Relaxed structures from a DFT study of an adlayer of CH3O on Co(0001)

They can include metastable forms and reference structures, such as a clean host or a free molecule. Learned potentials proposed many of the starting structures, and made any amorphous part.

A slab (C7Co64H21O7, net moment 106.7 μB), relaxed in rev-vdW-DF2 with the first 32 atoms held:
99
Lattice="9.913 0 0 -4.9565 8.5849 0 0 0 22.5" pbc="T T F"
Co 0 1.431 6
Co 2.478 1.431 6
Co 4.957 1.431 6
Co 7.435 1.431 6
Co -1.239 3.577 6
Co 1.239 3.577 6
Co 3.717 3.577 6
Co 6.196 3.577 6
Co -2.478 5.723 6
Co 0 5.723 6
Co 2.478 5.723 6
Co 4.957 5.723 6
Co -3.717 7.87 6
Co -1.239 7.87 6
Co 1.239 7.87 6
Co 3.717 7.87 6
Co 1.239 0.715 8.001
Co 3.717 0.715 8.001
Co 6.196 0.715 8.001
Co 8.674 0.715 8.001
Co 0 2.862 8.001
Co 2.478 2.862 8.001
Co 4.957 2.862 8.001
Co 7.435 2.862 8.001
Co -1.239 5.008 8.001
Co 1.239 5.008 8.001
Co 3.717 5.008 8.001
Co 6.196 5.008 8.001
Co -2.478 7.154 8.001
Co 0 7.154 8.001
Co 2.478 7.154 8.001
Co 4.957 7.154 8.001
Co -0.012 1.432 10.026
Co 2.475 1.439 9.993
Co 4.958 1.43 10.017
Co -1.246 3.585 10.015
Co 1.235 3.573 10.015
Co 6.192 3.576 9.991
Co -2.475 5.712 10.047
Co -0.01 5.712 10.034
Co 2.492 5.73 10.03
Co 4.943 5.733 10.038
Co -3.72 7.856 10.03
Co -1.241 7.883 10.013
Co 1.229 7.877 10.031
Co 7.427 1.421 10.071
Co 3.72 3.59 10.058
Co 3.738 7.876 10.088
Co 1.249 0.719 11.93
Co 4.985 2.85 11.948
Co -0.023 2.858 11.947
Co 7.435 2.894 11.95
Co 6.171 4.973 11.942
Co 3.67 0.741 11.956
Co 2.431 2.858 11.972
Co 1.267 5.022 11.952
Co -0.006 7.109 11.952
Co -2.432 7.17 11.954
Co 2.431 7.16 11.954
Co 6.185 0.703 12.106
Co 8.674 0.703 12.135
Co -1.253 5.021 12.123
Co 3.689 4.992 12.114
Co 5.03 7.168 12.123
O 4.789 1.513 13.408
O -1.254 3.423 13.445
O 5.08 5.638 13.446
O 0.251 0.152 13.51
O 2.321 4.216 13.455
O -1.227 6.561 13.461
O 2.401 8.415 13.476
C 0.787 0.394 14.8
C 4.564 1.6 14.803
C -1.533 3.118 14.801
C 2.073 4.274 14.846
H 0.964 1.473 14.944
C 5.16 5.579 14.857
C -1.153 6.444 14.869
C 2.288 8.181 14.865
H -3.204 8.457 14.914
H 3.526 1.912 14.995
H 8.508 2.039 14.973
H 7.341 3.397 15.047
H 1.178 3.681 15.094
H 1.404 7.555 15.073
H 5.36 4.543 15.181
H 1.903 5.318 15.159
H -1.954 5.789 15.245
H -0.184 6.01 15.166
H 5.968 6.231 15.221
H 3.185 7.659 15.232
H 4.731 0.622 15.281
H 5.253 2.333 15.257
H 4.212 5.91 15.31
H -1.26 7.434 15.344
H 7.139 0.545 15.416
H 2.929 3.876 15.414
H -0.853 3.667 15.475
H 0.094 0.04 15.585

A slab (C7Co64H21O7, net moment 106.9 μB), relaxed in rev-vdW-DF2 with the first 32 atoms held:
99
Lattice="9.913 0 0 -4.9565 8.5849 0 0 0 22.5" pbc="T T F"
Co 0 1.431 6
Co 2.478 1.431 6
Co 4.957 1.431 6
Co 7.435 1.431 6
Co -1.239 3.577 6
Co 1.239 3.577 6
Co 3.717 3.577 6
Co 6.196 3.577 6
Co -2.478 5.723 6
Co 0 5.723 6
Co 2.478 5.723 6
Co 4.957 5.723 6
Co -3.717 7.87 6
Co -1.239 7.87 6
Co 1.239 7.87 6
Co 3.717 7.87 6
Co 1.239 0.715 8.001
Co 3.717 0.715 8.001
Co 6.196 0.715 8.001
Co 8.674 0.715 8.001
Co 0 2.862 8.001
Co 2.478 2.862 8.001
Co 4.957 2.862 8.001
Co 7.435 2.862 8.001
Co -1.239 5.008 8.001
Co 1.239 5.008 8.001
Co 3.717 5.008 8.001
Co 6.196 5.008 8.001
Co -2.478 7.154 8.001
Co 0 7.154 8.001
Co 2.478 7.154 8.001
Co 4.957 7.154 8.001
Co 0.011 1.421 10.034
Co 2.464 1.436 10.032
Co 4.954 1.429 9.992
Co 7.433 1.448 10.043
Co -1.258 3.587 10.041
Co 1.244 3.569 10.017
Co 6.205 3.577 10.039
Co 2.48 5.73 10.008
Co 4.954 5.723 10.003
Co -3.712 7.877 10.043
Co -1.228 7.873 10.046
Co 1.225 7.868 10.015
Co 3.713 7.868 10.018
Co 3.707 3.568 10.051
Co -2.482 5.708 10.058
Co -0.015 5.732 10.072
Co 3.725 0.758 11.939
Co 4.976 2.843 11.935
Co -0.018 2.869 11.91
Co 1.272 4.994 11.932
Co 2.466 7.174 11.943
Co 6.181 0.721 11.95
Co 8.677 0.712 11.955
Co 3.69 5.047 11.973
Co 6.119 5.049 11.995
Co -2.486 7.111 11.955
Co 4.952 7.149 11.975
Co 1.219 0.687 12.109
Co 7.429 2.824 12.138
Co 2.466 2.901 12.101
Co -1.198 5.03 12.125
Co -0.024 7.175 12.131
O 2.59 1.383 13.431
O 5.993 3.654 13.419
O 1.361 7.984 13.441
O -1.059 3.437 13.46
O 2.461 4.51 13.479
O -1.378 6.517 13.498
O 4.827 8.481 13.468
C 2.596 1.454 14.844
C -0.927 3.094 14.827
C 5.653 3.7 14.795
C 2.293 4.965 14.813
C 4.877 8.04 14.815
C 1.344 8.44 14.784
H -1.042 2.005 14.949
H 4.584 3.928 14.91
H 1.3 5.422 14.94
C -1.415 6.443 14.908
H 5.362 0.399 14.983
H 7.145 0.542 14.959
H -4.189 7.348 14.956
H 3.056 5.722 15.058
H 3.947 7.509 15.072
H 3.522 1.937 15.197
H 1.732 2.039 15.196
H 0.067 3.389 15.201
H -2.405 6.091 15.245
H 2.531 0.445 15.278
H 5.871 2.729 15.271
H 6.233 4.485 15.308
H -0.651 5.743 15.281
H -1.694 3.6 15.434
H -1.223 7.432 15.352
H 0.04 0.309 15.505
H 2.391 4.128 15.527
H 1.42 7.591 15.486

A slab (C7Co64H21O7, net moment 106.8 μB), relaxed in rev-vdW-DF2 with the first 32 atoms held:
99
Lattice="9.913 0 0 -4.9565 8.5849 0 0 0 22.5" pbc="T T F"
Co 0 1.431 6
Co 2.478 1.431 6
Co 4.957 1.431 6
Co 7.435 1.431 6
Co -1.239 3.577 6
Co 1.239 3.577 6
Co 3.717 3.577 6
Co 6.196 3.577 6
Co -2.478 5.723 6
Co 0 5.723 6
Co 2.478 5.723 6
Co 4.957 5.723 6
Co -3.717 7.87 6
Co -1.239 7.87 6
Co 1.239 7.87 6
Co 3.717 7.87 6
Co 1.239 0.715 8.001
Co 3.717 0.715 8.001
Co 6.196 0.715 8.001
Co 8.674 0.715 8.001
Co 0 2.862 8.001
Co 2.478 2.862 8.001
Co 4.957 2.862 8.001
Co 7.435 2.862 8.001
Co -1.239 5.008 8.001
Co 1.239 5.008 8.001
Co 3.717 5.008 8.001
Co 6.196 5.008 8.001
Co -2.478 7.154 8.001
Co 0 7.154 8.001
Co 2.478 7.154 8.001
Co 4.957 7.154 8.001
Co 0 1.434 9.997
Co 2.478 1.447 10.017
Co 4.953 1.425 10.01
Co -1.25 3.589 10.034
Co 1.242 3.566 10.043
Co 6.207 3.584 10.038
Co -0.002 5.714 10.04
Co 4.948 5.724 10.044
Co -3.716 7.873 10.016
Co -1.24 7.87 10.024
Co 1.237 7.869 9.999
Co 3.713 7.873 10.012
Co 7.436 1.446 10.054
Co 3.706 3.593 10.084
Co -2.473 5.714 10.053
Co 2.496 5.729 10.051
Co 1.24 0.733 11.949
Co 3.696 0.708 11.949
Co 8.7 0.712 11.95
Co -0.033 2.836 11.939
Co 4.983 2.821 11.934
Co 1.286 5.036 11.947
Co 6.154 0.697 11.973
Co 6.157 5.033 11.974
Co -2.502 7.145 11.977
Co 0.007 7.156 11.967
Co 2.438 7.186 11.982
Co 4.968 7.186 11.968
Co 7.402 2.835 12.108
Co 2.448 2.877 12.119
Co -1.224 5.04 12.114
Co 3.772 4.998 12.195
O 2.447 1.263 13.444
O -1.136 3.503 13.434
O 3.645 7.919 13.389
O 6.044 2.026 13.452
O 2.342 4.37 13.483
O -1.194 6.615 13.457
O 5.245 4.927 13.684
H 5.692 6.786 14.55
C 2.056 0.996 14.782
C 5.647 2.049 14.814
C -1.203 3.397 14.845
C 5.585 5.716 14.804
C -0.778 6.782 14.804
C 3.332 8.075 14.766
H 7.323 0.007 14.866
C 2.392 4.311 14.897
H -2.963 8.493 14.948
H 1.064 1.437 14.979
H 4.806 1.354 14.965
H 0.159 6.228 14.979
H -0.592 7.848 15.013
H -1.086 2.344 15.15
H 5.33 3.068 15.082
H 7.736 3.762 15.205
H 3.374 3.934 15.22
H 6.548 5.376 15.224
H 9.076 0.075 15.272
H 1.609 3.64 15.278
H -0.407 3.997 15.312
H 2.233 5.316 15.323
H 3.259 7.092 15.254
H 2.782 1.428 15.493
H 6.479 1.746 15.471
H -1.553 6.411 15.497
H 4.818 5.617 15.596

A slab (C7Co64H21O7, net moment 106.8 μB), relaxed in rev-vdW-DF2 with the first 32 atoms held:
99
Lattice="9.913 0 0 -4.9565 8.5849 0 0 0 22.5" pbc="T T F"
Co 0 1.431 6
Co 2.478 1.431 6
Co 4.957 1.431 6
Co 7.435 1.431 6
Co -1.239 3.577 6
Co 1.239 3.577 6
Co 3.717 3.577 6
Co 6.196 3.577 6
Co -2.478 5.723 6
Co 0 5.723 6
Co 2.478 5.723 6
Co 4.957 5.723 6
Co -3.717 7.87 6
Co -1.239 7.87 6
Co 1.239 7.87 6
Co 3.717 7.87 6
Co 1.239 0.715 8.001
Co 3.717 0.715 8.001
Co 6.196 0.715 8.001
Co 8.674 0.715 8.001
Co 0 2.862 8.001
Co 2.478 2.862 8.001
Co 4.957 2.862 8.001
Co 7.435 2.862 8.001
Co -1.239 5.008 8.001
Co 1.239 5.008 8.001
Co 3.717 5.008 8.001
Co 6.196 5.008 8.001
Co -2.478 7.154 8.001
Co 0 7.154 8.001
Co 2.478 7.154 8.001
Co 4.957 7.154 8.001
Co 2.462 1.435 10.034
Co 4.953 1.429 9.997
Co 7.433 1.428 10.016
Co -1.244 3.584 10.044
Co 1.239 3.564 10.037
Co 6.19 3.579 10.012
Co 2.481 5.729 10.01
Co 4.956 5.725 10
Co -3.711 7.876 10.04
Co -1.229 7.873 10.042
Co 1.224 7.862 10.017
Co 3.717 7.871 10.024
Co 0.01 1.431 10.053
Co 3.704 3.569 10.054
Co -2.475 5.705 10.051
Co -0.02 5.726 10.083
Co 6.181 0.706 11.949
Co 3.723 0.757 11.94
Co 4.972 2.841 11.948
Co 1.287 5.005 11.933
Co -2.479 7.099 11.946
Co 2.474 7.176 11.949
Co 8.67 0.741 11.977
Co 7.413 2.835 11.968
Co -0.041 2.883 11.975
Co 6.147 5.027 11.983
Co 3.712 5.054 11.973
Co 4.958 7.147 11.968
Co 1.219 0.687 12.114
Co 2.484 2.904 12.106
Co -0.028 7.173 12.12
Co -1.203 4.966 12.195
O 2.593 1.38 13.433
O 6.116 3.613 13.389
O 1.366 7.98 13.443
O 2.505 4.486 13.454
O -1.378 6.519 13.482
O 4.824 8.461 13.455
O -0.409 3.727 13.684
H 8.131 2.392 14.544
C 2.641 1.503 14.844
C -0.93 3.047 14.806
C 5.809 3.788 14.764
C 2.278 4.833 14.811
C 4.878 8.029 14.806
C 1.384 8.45 14.783
H 4.853 4.32 14.863
C -1.32 6.508 14.897
H 5.456 0.497 14.971
H 7.245 0.47 14.959
H 2.474 5.907 14.955
H 4.044 7.339 15.016
H -4.089 7.494 14.991
H 1.231 4.615 15.07
H 3.61 1.929 15.153
H 1.836 2.168 15.192
H -0.501 5.854 15.233
H 2.514 0.518 15.318
H -0.148 2.411 15.257
H 5.741 2.807 15.267
H 6.595 4.378 15.258
H -2.272 6.136 15.311
H -1.143 7.524 15.278
H -0.147 0.307 15.491
H 2.94 4.26 15.481
H 1.373 7.605 15.493
H -1.264 3.766 15.577

A slab (C8Co64H24O8, net moment 107.4 μB), relaxed in rev-vdW-DF2 with the first 32 atoms held:
104
Lattice="9.913 0 0 -4.9565 8.5849 0 0 0 22.5" pbc="T T F"
Co 0 1.431 6
Co 2.478 1.431 6
Co 4.957 1.431 6
Co 7.435 1.431 6
Co -1.239 3.577 6
Co 1.239 3.577 6
Co 3.717 3.577 6
Co 6.196 3.577 6
Co -2.478 5.723 6
Co 0 5.723 6
Co 2.478 5.723 6
Co 4.957 5.723 6
Co -3.717 7.87 6
Co -1.239 7.87 6
Co 1.239 7.87 6
Co 3.717 7.87 6
Co 1.239 0.715 8.001
Co 3.717 0.715 8.001
Co 6.196 0.715 8.001
Co 8.674 0.715 8.001
Co 0 2.862 8.001
Co 2.478 2.862 8.001
Co 4.957 2.862 8.001
Co 7.435 2.862 8.001
Co -1.239 5.008 8.001
Co 1.239 5.008 8.001
Co 3.717 5.008 8.001
Co 6.196 5.008 8.001
Co -2.478 7.154 8.001
Co 0 7.154 8.001
Co 2.478 7.154 8.001
Co 4.957 7.154 8.001
Co -0.009 1.426 10.03
Co 2.491 1.437 10.028
Co 4.959 1.421 10.025
Co -1.228 3.587 10.035
Co 1.221 3.587 10.042
Co 3.712 3.591 10.033
Co 6.18 3.588 10.022
Co -2.481 5.706 10.046
Co -0.003 5.712 10.023
Co 4.947 5.704 10.002
Co -3.723 7.866 9.971
Co -1.229 7.885 10.01
Co 1.23 7.885 10.033
Co 3.715 7.891 10.022
Co 7.438 1.417 10.079
Co 2.473 5.723 10.069
Co 1.245 0.668 11.924
Co 4.935 2.824 11.927
Co 2.456 2.866 11.946
Co 7.409 2.893 11.91
Co -0.001 7.127 11.925
Co 4.955 7.14 11.876
Co -2.474 7.188 11.878
Co 2.482 7.2 11.932
Co -0.001 2.799 11.971
Co 3.706 0.69 12.097
Co 6.209 0.694 12.128
Co -1.266 4.997 12.103
Co 1.25 4.998 12.105
Co 3.679 4.994 12.093
Co 6.195 5.014 12.087
Co 8.714 0.735 12.213
O 7.375 4.147 13.448
O 4.92 5.939 13.426
O 4.917 1.574 13.485
O 2.509 4.093 13.516
O -0.014 5.84 13.451
O -2.554 8.381 13.453
O 2.495 8.436 13.522
O -0.537 2.035 13.69
H 1.377 1.738 14.468
C 4.683 6.427 14.736
H -2.804 6.753 14.708
C -2.368 7.759 14.713
C 0.318 1.76 14.775
C 7.205 3.96 14.837
C 0.149 5.575 14.833
H 5.098 7.437 14.838
C 7.37 0.119 14.912
C 4.596 1.435 14.859
C 2.873 4.027 14.885
H 3.605 6.481 14.915
H -1.299 7.664 14.924
H 3.517 1.554 15.008
H 6.173 3.637 15.04
H 3.961 3.905 14.975
H 0.308 4.499 14.989
H 7.138 1.178 15.079
H 4.888 0.444 15.222
H 0.086 0.786 15.238
H 7.911 3.193 15.193
H 1.016 6.132 15.219
H 2.376 3.181 15.38
H -2.531 4.897 15.389
H 2.583 4.941 15.417
H -0.739 5.88 15.402
H 1.632 8.078 15.372
H 3.363 8.482 15.415
H 5.124 2.185 15.468
H 5.143 5.77 15.495
H -2.836 8.354 15.52
H 0.188 2.531 15.562

A slab (C8Co64H24O8, net moment 107.6 μB), relaxed in rev-vdW-DF2 with the first 32 atoms held:
104
Lattice="9.913 0 0 -4.9565 8.5849 0 0 0 22.5" pbc="T T F"
Co 0 1.431 6
Co 2.478 1.431 6
Co 4.957 1.431 6
Co 7.435 1.431 6
Co -1.239 3.577 6
Co 1.239 3.577 6
Co 3.717 3.577 6
Co 6.196 3.577 6
Co -2.478 5.723 6
Co 0 5.723 6
Co 2.478 5.723 6
Co 4.957 5.723 6
Co -3.717 7.87 6
Co -1.239 7.87 6
Co 1.239 7.87 6
Co 3.717 7.87 6
Co 1.239 0.715 8.001
Co 3.717 0.715 8.001
Co 6.196 0.715 8.001
Co 8.674 0.715 8.001
Co 0 2.862 8.001
Co 2.478 2.862 8.001
Co 4.957 2.862 8.001
Co 7.435 2.862 8.001
Co -1.239 5.008 8.001
Co 1.239 5.008 8.001
Co 3.717 5.008 8.001
Co 6.196 5.008 8.001
Co -2.478 7.154 8.001
Co 0 7.154 8.001
Co 2.478 7.154 8.001
Co 4.957 7.154 8.001
Co 0.005 1.431 10.028
Co 2.451 1.445 10.002
Co 4.959 1.42 9.997
Co -1.255 3.586 10.022
Co 1.238 3.568 10.022
Co 3.701 3.589 10.049
Co 6.209 3.586 10.011
Co -2.475 5.713 10.031
Co 2.486 5.726 10.019
Co 4.94 5.735 10.023
Co -1.231 7.864 10.018
Co 1.219 7.878 10.017
Co 3.721 7.863 10.027
Co 7.42 1.436 10.067
Co -0.015 5.73 10.067
Co -3.73 7.876 10.069
Co 3.664 0.742 11.867
Co 8.688 0.714 11.933
Co 4.989 2.844 11.877
Co -0.041 2.876 11.923
Co 1.253 4.99 11.918
Co 6.161 5.027 11.925
Co -2.465 7.143 11.93
Co 2.445 7.176 11.908
Co 1.21 0.703 12.104
Co 6.162 0.732 12.089
Co 2.485 2.895 12.09
Co 7.404 2.873 12.096
Co -1.259 5.028 12.121
Co 3.692 5.013 12.101
Co -0.033 7.139 12.116
Co 4.945 7.183 12.113
O 2.643 1.329 13.444
O 1.379 7.807 13.438
O 9.752 0.129 13.529
O 5.977 2.266 13.484
O -1.119 3.458 13.491
O 2.287 4.367 13.489
O 5.037 5.666 13.465
O -1.378 6.516 13.514
H 4.134 0.688 14.724
C 3.045 0.822 14.704
C 5.537 2.721 14.75
H 4.445 2.826 14.755
C -1.392 3.145 14.846
C 1.974 4.098 14.838
C 4.789 5.881 14.842
C 1.605 7.966 14.822
C 0.075 0.382 14.902
H 8.102 2.133 14.918
H 1.267 3.26 14.891
C -1.239 6.242 14.895
H -2.378 8.432 14.867
H 7.291 0.187 14.985
H 0.514 1.38 15.033
H 5.973 3.703 14.961
H 4.013 6.648 14.969
H -0.442 5.504 15.056
H -2.114 3.851 15.268
H 1.523 4.983 15.318
H 4.447 4.962 15.332
H -2.184 5.843 15.298
H 5.711 6.217 15.346
H 1.99 7.032 15.262
H -4.19 8.229 15.323
H 0.677 8.238 15.348
H 2.873 3.818 15.412
H 9.055 0.331 15.485
H 2.751 1.502 15.525
H -0.48 3.198 15.46
H -0.986 7.15 15.46
H 5.837 2.021 15.553

A slab (C8Co64H24O8, net moment 107.3 μB), relaxed in rev-vdW-DF2 with the first 32 atoms held:
104
Lattice="9.913 0 0 -4.9565 8.5849 0 0 0 22.5" pbc="T T F"
Co 0 1.431 6
Co 2.478 1.431 6
Co 4.957 1.431 6
Co 7.435 1.431 6
Co -1.239 3.577 6
Co 1.239 3.577 6
Co 3.717 3.577 6
Co 6.196 3.577 6
Co -2.478 5.723 6
Co 0 5.723 6
Co 2.478 5.723 6
Co 4.957 5.723 6
Co -3.717 7.87 6
Co -1.239 7.87 6
Co 1.239 7.87 6
Co 3.717 7.87 6
Co 1.239 0.715 8.001
Co 3.717 0.715 8.001
Co 6.196 0.715 8.001
Co 8.674 0.715 8.001
Co 0 2.862 8.001
Co 2.478 2.862 8.001
Co 4.957 2.862 8.001
Co 7.435 2.862 8.001
Co -1.239 5.008 8.001
Co 1.239 5.008 8.001
Co 3.717 5.008 8.001
Co 6.196 5.008 8.001
Co -2.478 7.154 8.001
Co 0 7.154 8.001
Co 2.478 7.154 8.001
Co 4.957 7.154 8.001
Co -0.004 1.422 10.028
Co 2.492 1.438 10.037
Co 4.952 1.412 10.006
Co -1.227 3.589 10.027
Co 1.224 3.589 10.037
Co 3.712 3.599 10.025
Co 6.191 3.574 9.98
Co -2.462 5.725 10.034
Co 0.003 5.712 10.026
Co 4.949 5.716 10.03
Co -3.726 7.859 10.008
Co -1.244 7.883 10.034
Co 1.226 7.88 10.022
Co 3.727 7.882 10.034
Co 7.439 1.414 10.062
Co 2.485 5.713 10.078
Co 1.25 0.688 11.944
Co 4.944 2.848 11.883
Co 2.459 2.888 11.941
Co 7.422 2.902 11.897
Co 6.199 4.97 11.939
Co -0.022 7.125 11.925
Co 2.457 7.199 11.912
Co 0.004 2.807 11.958
Co 4.954 7.121 11.961
Co -2.501 7.166 11.955
Co 3.679 0.706 12.107
Co 6.187 0.723 12.088
Co -1.264 4.992 12.107
Co 1.256 4.989 12.114
Co 8.693 0.735 12.163
Co 3.755 5.021 12.199
O 4.902 1.649 13.438
O 2.425 8.454 13.441
O 2.495 4.149 13.516
O 7.334 4.134 13.464
O -0.031 5.866 13.455
O -2.515 8.435 13.506
O -0.543 1.983 13.629
O 4.38 6.344 13.649
H 6.269 6.039 14.468
H 1.282 1.934 14.611
C 0.236 1.616 14.743
C 4.634 2.158 14.736
H 7.03 2.604 14.829
H 5.001 3.188 14.812
C 7.426 3.624 14.79
C -0.294 5.799 14.846
C 5.222 6.203 14.769
H 0.221 0.526 14.899
H 3.554 2.163 14.911
C 2.444 4.456 14.902
C -2.146 8.337 14.872
C 2.353 8.401 14.852
H 2.246 5.526 15.041
H -1.364 5.946 15.031
H -1.053 8.281 14.965
H -1.444 3.582 15.111
H -0.01 4.818 15.24
H 2.954 7.556 15.219
H 1.305 8.268 15.166
H 7.694 0.75 15.291
H -2.586 7.443 15.331
H 2.456 0.622 15.444
H 1.657 3.864 15.393
H 3.396 4.22 15.391
H 4.908 5.356 15.404
H 0.276 6.57 15.387
H 5.172 7.117 15.391
H 5.124 1.544 15.512
H 6.861 4.264 15.49
H -0.166 2.099 15.66

A slab (C8Co64H24O8, net moment 107.5 μB), relaxed in rev-vdW-DF2 with the first 32 atoms held:
104
Lattice="9.913 0 0 -4.9565 8.5849 0 0 0 22.5" pbc="T T F"
Co 0 1.431 6
Co 2.478 1.431 6
Co 4.957 1.431 6
Co 7.435 1.431 6
Co -1.239 3.577 6
Co 1.239 3.577 6
Co 3.717 3.577 6
Co 6.196 3.577 6
Co -2.478 5.723 6
Co 0 5.723 6
Co 2.478 5.723 6
Co 4.957 5.723 6
Co -3.717 7.87 6
Co -1.239 7.87 6
Co 1.239 7.87 6
Co 3.717 7.87 6
Co 1.239 0.715 8.001
Co 3.717 0.715 8.001
Co 6.196 0.715 8.001
Co 8.674 0.715 8.001
Co 0 2.862 8.001
Co 2.478 2.862 8.001
Co 4.957 2.862 8.001
Co 7.435 2.862 8.001
Co -1.239 5.008 8.001
Co 1.239 5.008 8.001
Co 3.717 5.008 8.001
Co 6.196 5.008 8.001
Co -2.478 7.154 8.001
Co 0 7.154 8.001
Co 2.478 7.154 8.001
Co 4.957 7.154 8.001
Co 0.007 1.43 10.024
Co 2.452 1.439 10.007
Co 4.969 1.427 10.014
Co -1.256 3.584 10.021
Co 1.242 3.568 10.021
Co 3.706 3.563 10.02
Co 6.207 3.593 10.031
Co -2.481 5.709 10.045
Co 2.465 5.73 9.986
Co 4.946 5.736 10.033
Co -1.227 7.866 10.017
Co 1.223 7.884 10.021
Co 3.725 7.862 10.022
Co 7.423 1.436 10.074
Co -0.016 5.73 10.065
Co -3.733 7.873 10.08
Co 8.704 0.697 11.928
Co 3.681 0.75 11.872
Co -0.033 2.874 11.915
Co 4.985 2.882 11.92
Co 1.256 4.983 11.923
Co 3.677 5.011 11.918
Co 2.482 7.149 11.904
Co -2.437 7.154 11.925
Co 6.131 5.047 11.981
Co 1.222 0.711 12.107
Co 6.177 0.747 12.111
Co 2.491 2.892 12.104
Co 7.408 2.87 12.104
Co -1.237 5.029 12.111
Co -0.002 7.142 12.103
Co 4.959 7.135 12.187
O 1.409 7.787 13.417
O 9.767 0.103 13.518
O 2.655 1.318 13.451
O 5.978 2.26 13.506
O -1.102 3.432 13.472
O 2.331 4.385 13.484
O -1.336 6.503 13.49
O 5.748 5.988 13.672
H 4.444 4.598 14.482
H 4.136 0.565 14.688
C 3.06 0.778 14.701
C 4.865 5.583 14.699
H 8.266 1.963 14.817
C -1.204 2.968 14.808
C 1.996 4.092 14.828
H 4.025 6.287 14.812
C 1.572 7.737 14.821
C 0.077 0.074 14.918
C 5.704 2.521 14.875
H 1.632 3.059 14.907
C -1.392 6.14 14.857
H -2.43 8.428 14.879
H 4.624 2.629 15.035
H -0.57 5.453 15.1
H -2.357 5.653 15.061
H 2.015 6.775 15.12
H 2.237 8.551 15.145
H 6.186 3.454 15.185
H 1.212 4.774 15.19
H -4.215 7.824 15.174
H 0.541 1.012 15.251
H -0.214 2.922 15.277
H 0.604 7.856 15.333
H -1.832 3.639 15.408
H 2.842 1.48 15.528
H 6.075 1.704 15.515
H 2.875 4.199 15.49
H -1.301 7.022 15.51
H 4.087 8.527 15.464
H 5.408 5.539 15.668

A slab (C9Co64H27O9, net moment 108.3 μB), relaxed in rev-vdW-DF2 with the first 32 atoms held:
109
Lattice="9.913 0 0 -4.9565 8.5849 0 0 0 22.5" pbc="T T F"
Co 0 1.431 6
Co 2.478 1.431 6
Co 4.957 1.431 6
Co 7.435 1.431 6
Co -1.239 3.577 6
Co 1.239 3.577 6
Co 3.717 3.577 6
Co 6.196 3.577 6
Co -2.478 5.723 6
Co 0 5.723 6
Co 2.478 5.723 6
Co 4.957 5.723 6
Co -3.717 7.87 6
Co -1.239 7.87 6
Co 1.239 7.87 6
Co 3.717 7.87 6
Co 1.239 0.715 8.001
Co 3.717 0.715 8.001
Co 6.196 0.715 8.001
Co 8.674 0.715 8.001
Co 0 2.862 8.001
Co 2.478 2.862 8.001
Co 4.957 2.862 8.001
Co 7.435 2.862 8.001
Co -1.239 5.008 8.001
Co 1.239 5.008 8.001
Co 3.717 5.008 8.001
Co 6.196 5.008 8.001
Co -2.478 7.154 8.001
Co 0 7.154 8.001
Co 2.478 7.154 8.001
Co 4.957 7.154 8.001
Co -0.005 1.411 10.017
Co 2.462 1.425 9.977
Co 7.432 1.413 10.03
Co 4.959 1.462 10.031
Co -1.237 3.59 10.008
Co 1.236 3.597 9.999
Co 3.748 3.576 10.03
Co 6.16 3.554 10.023
Co -2.467 5.715 10.001
Co 0.003 5.733 10.02
Co 4.944 5.733 10.041
Co -3.741 7.878 10.007
Co -1.233 7.866 9.995
Co 2.469 5.728 10.089
Co 1.223 7.862 10.072
Co 3.714 7.878 10.107
Co 3.72 0.749 11.886
Co 0.007 2.842 11.889
Co 2.514 2.857 11.873
Co 7.414 2.886 11.904
Co 6.202 4.96 11.905
Co -2.509 7.154 11.87
Co 1.276 0.718 12.024
Co 6.178 0.725 12.047
Co -1.272 4.986 12.045
Co 8.652 0.781 12.102
Co 1.225 4.967 12.061
Co 3.721 4.978 12.081
Co 4.992 7.103 12.077
Co -0.071 7.176 12.066
Co 2.497 7.202 12.095
Co 4.973 2.883 12.424
O 0.118 1.532 13.437
O 2.376 4.013 13.423
O 7.483 4.146 13.42
O -0.001 5.726 13.436
O 4.549 0.057 13.487
O 7.375 0.17 13.528
O 3.738 6.396 13.45
O -3.505 7.527 13.488
O 5.007 3.018 14.258
H 6.042 5.751 14.492
H -0.838 3.603 14.61
H 2.855 0.104 14.671
C 3.93 0.294 14.746
C 2.107 3.45 14.692
C -1.923 3.747 14.681
C -3.424 6.738 14.663
C 0.195 1.094 14.786
H 6.226 1.292 14.815
H 2.638 2.499 14.798
H 1.033 3.27 14.787
C 0.129 5.953 14.827
C 3.531 6.294 14.847
H 9.63 0.115 14.871
C 6.982 0.505 14.853
H -2.377 6.594 14.944
H 4.093 1.339 15.02
H 7.527 2.808 14.985
H 2.48 6.086 15.049
H 0.762 6.828 14.987
H 1.239 0.997 15.109
H 0.565 5.089 15.339
H 4.136 5.484 15.263
H -0.844 6.151 15.287
H 7.842 0.839 15.447
H -2.136 4.508 15.449
H 3.799 7.231 15.353
H 1.601 8.219 15.368
H -0.311 1.807 15.456
H 2.425 4.125 15.5
H -3.934 7.237 15.506
H -0.598 8.242 15.534
C 5.151 3.328 15.603
H 5.652 4.299 15.771
H 5.757 2.572 16.148
H 4.176 3.369 16.128
